Relaxed crystal structures

MnGaF5 (C2/c), relaxed in r2SCAN:
{"group": "C2/c", "cell": {"a": 8.571, "b": 6.222, "c": 7.407, "beta": 115.8}, "sites": [["Mn", "4e", 0, 0.4639, 0.25], ["Ga", "4a", 0, 0, 0], ["F", "4e", 0, 0.087, 0.25], ["F", "8f", 0.0215, 0.2971, 0.968], ["F", "8f", 0.2384, 0.0345, 0.6273]]}
